Relaxed crystal structures

Zn4ON2 (R3m), relaxed in r2SCAN+rVV10:
{"group": "R3m", "cell": {"a": 3.325, "c": 25.533}, "sites": [["Zn", "3a", 0, 0, 0.2935], ["Zn", "3a", 0, 0, 0.6999], ["Zn", "3a", 0, 0, 0.1337], ["Zn", "3a", 0, 0, 0.8818], ["N", "3a", 0, 0, -0.002], ["N", "3a", 0, 0, 0.2142], ["O", "3a", 0, 0, 0.7765]]}
